Relaxed structures: P4/mmm TiAl(001) on P42/mnm GeO2(110)

7 cells of TiAl(001) on 3 of GeO2(110), with [100] along [001]; the film is strained by +2.5% and −5.0% in the plane and +1.1% along its normal. The learned potential PET-MAD placed the film on the substrate, for up to three pairs of terminations. DFT then relaxed up to 6 Å on each side of the interface, with the rest of the substrate held and the rest of the film rigid, and the same atoms of each slab alone.

The interface (21 Al, 36 Ge, 72 O and 21 Ti atoms), relaxed in r2SCAN+rVV10:
150
Lattice="2.8753 0 0 0 18.6658 0 0 0 43.2" pbc="T T F"
O 2.872 0.003 6.842
O 2.872 6.225 6.842
O 2.872 12.447 6.842
O 1.437 1.957 7.94
O 1.436 4.259 7.931
Ge 1.435 6.22 7.917
O 1.437 8.179 7.94
O 1.436 10.481 7.931
Ge 1.435 12.442 7.917
O 1.437 14.401 7.94
O 1.436 16.703 7.931
Ge 1.435 18.664 7.917
Ge 2.874 3.109 8.226
Ge 2.874 9.331 8.226
Ge 2.874 15.553 8.226
O 0 6.217 9.282
O 0 12.439 9.282
O 0 18.66 9.282
O 2.875 3.111 10.024
O 2.875 9.333 10.024
O 2.875 15.555 10.024
Ge 2.875 -0.001 11.154
O 1.437 1.223 11.208
O 1.438 4.997 11.212
Ge 2.875 6.221 11.154
O 1.437 7.445 11.208
O 1.438 11.219 11.212
Ge 2.875 12.443 11.154
O 1.437 13.667 11.208
O 1.438 17.441 11.212
Ge 1.437 3.11 11.263
Ge 1.437 9.332 11.263
Ge 1.437 15.553 11.263
O 0 3.111 12.42
O 0 9.333 12.42
O 0 15.555 12.42
O 0 0 13.11
O 0 6.222 13.11
O 0 12.444 13.11
Ge 1.438 0 14.32
O 1.438 1.901 14.32
Ge 0 3.111 14.32
O 1.438 4.321 14.32
Ge 1.438 6.222 14.32
O 1.438 8.123 14.32
Ge 0 9.333 14.32
O 1.438 10.543 14.32
Ge 1.438 12.444 14.32
O 1.438 14.345 14.32
Ge 0 15.555 14.32
O 1.438 16.765 14.32
O 0 0 15.531
O 0 6.222 15.531
O 0 12.444 15.531
O 0 3.111 16.221
O 0 9.333 16.221
O 0 15.555 16.221
Ge 0 0 17.431
O 1.438 1.21 17.431
Ge 1.438 3.111 17.431
O 1.438 5.012 17.431
Ge 0 6.222 17.431
O 1.438 7.432 17.431
Ge 1.438 9.333 17.431
O 1.438 11.234 17.431
Ge 0 12.444 17.431
O 1.438 13.654 17.431
Ge 1.438 15.555 17.431
O 1.438 17.456 17.431
O 0 3.111 18.642
O 0 9.333 18.642
O 0 15.555 18.642
O 0 0 19.332
O 0 6.222 19.332
O 0 12.444 19.332
O 1.447 1.881 20.465
Ge 0.009 3.073 20.486
O 1.445 4.288 20.548
Ge 2.873 9.356 20.48
O 1.428 14.378 20.522
Ge 2.868 15.565 20.487
Ge 1.449 0.007 20.593
Ge 1.442 6.188 20.584
O 1.438 8.155 20.633
O 1.434 10.539 20.584
Ge 1.429 12.479 20.596
O 1.435 16.769 20.574
O 0.026 0.022 21.836
O 0.007 6.249 21.771
O 2.86 12.486 21.783
O 0.017 2.858 22.352
O 2.838 15.481 22.41
O 2.872 9.483 22.565
O 1.453 4.795 23.285
Ge 1.456 3.002 23.489
Ge 1.433 9.048 23.545
Ge 1.357 15.546 23.517
O 1.512 17.343 23.621
O 1.449 7.322 23.713
Ge 0.014 5.906 23.793
O 1.481 1.213 23.895
Ge 0.061 18.575 23.914
Ge 2.717 12.275 23.999
O 1.661 13.9 24.095
O 0.035 3.174 24.822
O 1.403 9.861 25.063
O 0.341 15.699 25.16
O 0.022 7.777 25.97
Ti 1.46 6.385 26.231
Ti 1.674 14.213 26.156
Ti 1.479 0.886 26.273
Ti 1.294 11.505 26.294
Ti 1.704 16.913 26.283
Ti 1.503 3.601 26.371
Ti 1.461 8.886 26.785
Al 0.064 2.247 28.317
Al 0.056 4.944 28.32
Al 0.062 12.975 28.321
Al 0.164 15.586 28.336
Al 0.131 18.23 28.308
Al 0.014 10.341 28.499
Al 0.05 7.53 28.672
Ti 1.521 0.93 30.39
Ti 1.505 3.567 30.421
Ti 1.559 16.933 30.434
Ti 1.499 6.2 30.541
Ti 1.497 8.955 30.522
Ti 1.47 11.645 30.462
Ti 1.541 14.284 30.472
Al 0.075 2.264 32.493
Al 0.075 4.93 32.493
Al 0.075 7.597 32.493
Al 0.075 10.263 32.493
Al 0.075 12.93 32.493
Al 0.075 15.596 32.493
Al 0.075 18.263 32.493
Ti 1.512 0.932 34.551
Ti 1.512 3.598 34.551
Ti 1.512 6.264 34.551
Ti 1.512 8.931 34.551
Ti 1.512 11.598 34.551
Ti 1.512 14.264 34.551
Ti 1.512 16.931 34.551
Al 0.072 2.265 36.517
Al 0.072 4.932 36.517
Al 0.072 7.598 36.517
Al 0.072 10.265 36.517
Al 0.072 12.931 36.517
Al 0.072 15.598 36.517
Al 0.072 18.264 36.517

The strained slab of P4/mmm TiAl(001) alone (21 Al and 21 Ti atoms), relaxed in r2SCAN+rVV10:
42
Lattice="2.8753 0 0 0 18.6658 0 0 0 24" pbc="T T F"
Ti 1.712 1.466 6.923
Ti 1.712 4.133 6.923
Ti 1.712 6.799 6.923
Ti 1.712 9.466 6.923
Ti 1.712 12.132 6.923
Ti 1.712 14.799 6.923
Ti 1.712 17.465 6.923
Al 0.275 0.133 8.895
Al 0.275 2.799 8.895
Al 0.275 5.466 8.895
Al 0.275 8.133 8.895
Al 0.275 10.799 8.895
Al 0.275 13.466 8.895
Al 0.275 16.132 8.895
Ti 1.712 1.466 10.97
Ti 1.712 4.133 10.97
Ti 1.712 6.799 10.97
Ti 1.712 9.466 10.97
Ti 1.712 12.132 10.97
Ti 1.712 14.799 10.97
Ti 1.712 17.465 10.97
Al 0.275 0.133 12.996
Al 0.275 2.799 12.996
Al 0.275 5.466 12.996
Al 0.275 8.132 12.996
Al 0.275 10.799 12.996
Al 0.275 13.466 12.996
Al 0.275 16.132 12.996
Ti 1.712 1.467 15.054
Ti 1.712 4.134 15.054
Ti 1.712 6.8 15.054
Ti 1.712 9.467 15.054
Ti 1.712 12.133 15.054
Ti 1.712 14.8 15.054
Ti 1.712 17.466 15.054
Al 0.273 0.134 17.021
Al 0.273 2.801 17.021
Al 0.273 5.467 17.021
Al 0.273 8.134 17.021
Al 0.273 10.8 17.021
Al 0.273 13.467 17.021
Al 0.273 16.134 17.021

The interface (21 Al, 36 Ge, 72 O and 21 Ti atoms), relaxed in r2SCAN+rVV10:
150
Lattice="2.8753 0 0 0 18.6658 0 0 0 43.2" pbc="T T F"
O 2.872 0.003 6.787
O 2.872 6.225 6.787
O 2.872 12.447 6.787
O 1.437 1.957 7.885
O 1.436 4.259 7.876
Ge 1.435 6.22 7.862
O 1.437 8.179 7.885
O 1.436 10.481 7.876
Ge 1.435 12.442 7.862
O 1.437 14.401 7.885
O 1.436 16.703 7.876
Ge 1.435 18.664 7.862
Ge 2.874 3.109 8.172
Ge 2.874 9.331 8.172
Ge 2.874 15.553 8.172
O 0 6.217 9.227
O 0 12.439 9.227
O 0 18.66 9.227
O 2.875 3.111 9.969
O 2.875 9.333 9.969
O 2.875 15.555 9.969
Ge 2.875 -0.001 11.1
Ge 2.875 6.221 11.1
Ge 2.875 12.443 11.1
O 1.437 1.223 11.153
Ge 1.437 3.11 11.208
O 1.438 4.997 11.157
O 1.437 7.445 11.153
Ge 1.437 9.332 11.208
O 1.438 11.219 11.157
O 1.437 13.667 11.153
Ge 1.437 15.553 11.208
O 1.438 17.441 11.157
O 0 3.111 12.365
O 0 9.333 12.365
O 0 15.555 12.365
O 0 0 13.056
O 0 6.222 13.056
O 0 12.444 13.056
Ge 1.438 0 14.266
O 1.438 1.901 14.266
Ge 0 3.111 14.266
O 1.438 4.321 14.266
Ge 1.438 6.222 14.266
O 1.438 8.123 14.266
Ge 0 9.333 14.266
O 1.438 10.543 14.266
Ge 1.438 12.444 14.266
O 1.438 14.345 14.266
Ge 0 15.555 14.266
O 1.438 16.765 14.266
O 0 0 15.476
O 0 6.222 15.476
O 0 12.444 15.476
O 0 3.111 16.166
O 0 9.333 16.166
O 0 15.555 16.166
Ge 0 0 17.377
O 1.438 1.21 17.377
Ge 1.438 3.111 17.377
O 1.438 5.012 17.377
Ge 0 6.222 17.377
O 1.438 7.432 17.377
Ge 1.438 9.333 17.377
O 1.438 11.234 17.377
Ge 0 12.444 17.377
O 1.438 13.654 17.377
Ge 1.438 15.555 17.377
O 1.438 17.456 17.377
O 0 3.111 18.587
O 0 9.333 18.587
O 0 15.555 18.587
O 0 0 19.277
O 0 6.222 19.277
O 0 12.444 19.277
Ge 2.874 3.115 20.448
Ge 2.873 9.332 20.44
Ge 0.002 15.552 20.447
Ge 1.438 0.001 20.5
O 1.436 1.897 20.487
O 1.436 4.302 20.488
Ge 1.438 6.226 20.523
O 1.435 8.121 20.462
O 1.435 10.545 20.464
Ge 1.437 12.439 20.524
O 1.44 14.364 20.484
O 1.439 16.77 20.486
O 0.001 0.001 21.724
O 0 6.167 21.731
O 2.875 12.492 21.732
O 0 9.334 22.294
O 0 3.121 22.365
O 2.875 15.558 22.369
Ge 1.438 9.333 23.45
Ge 1.438 3.12 23.5
O 1.438 7.474 23.467
O 1.438 11.194 23.465
Ge 1.437 15.551 23.503
O 1.432 1.262 23.551
O 1.432 17.41 23.568
Ge 2.87 0.006 23.656
O 1.438 4.931 23.678
Ge 0 6.267 23.744
Ge 0 12.4 23.745
O 1.438 13.74 23.685
O 0 9.332 24.694
O 0.001 2.961 24.89
O 0 15.703 24.902
Al 0 1.306 26.197
Al 0.001 17.327 26.205
Al 0.001 6.595 26.331
Al 0.001 12.047 26.332
Al 0.001 3.974 26.435
Al 0.001 14.665 26.436
Al 0 9.321 26.459
Ti 1.438 2.582 28.33
Ti 1.439 5.261 28.339
Ti 1.439 7.957 28.331
Ti 1.438 10.684 28.331
Ti 1.439 13.378 28.341
Ti 1.438 16.052 28.335
Ti 1.439 18.649 28.252
Al 0.001 1.3 30.376
Al 0.001 3.96 30.385
Al 0.001 6.638 30.382
Al 0.001 9.319 30.379
Al 0.001 12 30.383
Al 0.001 14.677 30.388
Al 0.001 17.338 30.377
Ti 1.439 2.653 32.406
Ti 1.439 5.319 32.406
Ti 1.439 7.986 32.406
Ti 1.439 10.652 32.406
Ti 1.439 13.319 32.406
Ti 1.439 15.985 32.406
Ti 1.439 18.652 32.406
Al 0.001 1.321 34.445
Al 0.001 3.988 34.445
Al 0.001 6.654 34.445
Al 0.001 9.321 34.445
Al 0.001 11.987 34.445
Al 0.001 14.654 34.445
Al 0.001 17.32 34.445
Ti 1.434 2.652 36.389
Ti 1.434 5.318 36.389
Ti 1.434 7.985 36.389
Ti 1.434 10.651 36.389
Ti 1.434 13.318 36.389
Ti 1.434 15.984 36.389
Ti 1.434 18.651 36.389

The strained slab of P4/mmm TiAl(001) alone (21 Al and 21 Ti atoms), relaxed in r2SCAN+rVV10:
42
Lattice="2.8753 0 0 0 18.6658 0 0 0 24" pbc="T T F"
Al 0.012 1.322 6.99
Al 0.012 3.989 6.99
Al 0.01 6.656 6.99
Al 0.011 9.322 6.991
Al 0.011 11.989 6.991
Al 0.01 14.655 6.99
Al 0.011 17.322 6.991
Ti 1.451 2.656 8.929
Ti 1.448 5.322 8.929
Ti 1.449 7.989 8.929
Ti 1.45 10.655 8.929
Ti 1.448 13.322 8.929
Ti 1.448 15.988 8.929
Ti 1.45 18.655 8.929
Al 0.013 1.322 11.009
Al 0.012 3.989 11.009
Al 0.012 6.655 11.009
Al 0.012 9.322 11.009
Al 0.012 11.989 11.009
Al 0.012 14.655 11.009
Al 0.012 17.322 11.009
Ti 1.45 2.656 13.038
Ti 1.45 5.322 13.038
Ti 1.45 7.989 13.038
Ti 1.45 10.655 13.038
Ti 1.45 13.322 13.038
Ti 1.45 15.988 13.038
Ti 1.45 18.655 13.038
Al 0.012 1.324 15.077
Al 0.012 3.991 15.077
Al 0.012 6.657 15.077
Al 0.012 9.324 15.077
Al 0.012 11.99 15.077
Al 0.012 14.657 15.077
Al 0.012 17.323 15.077
Ti 1.446 2.655 17.021
Ti 1.446 5.321 17.021
Ti 1.446 7.988 17.021
Ti 1.446 10.654 17.021
Ti 1.446 13.321 17.021
Ti 1.446 15.987 17.021
Ti 1.446 18.654 17.021
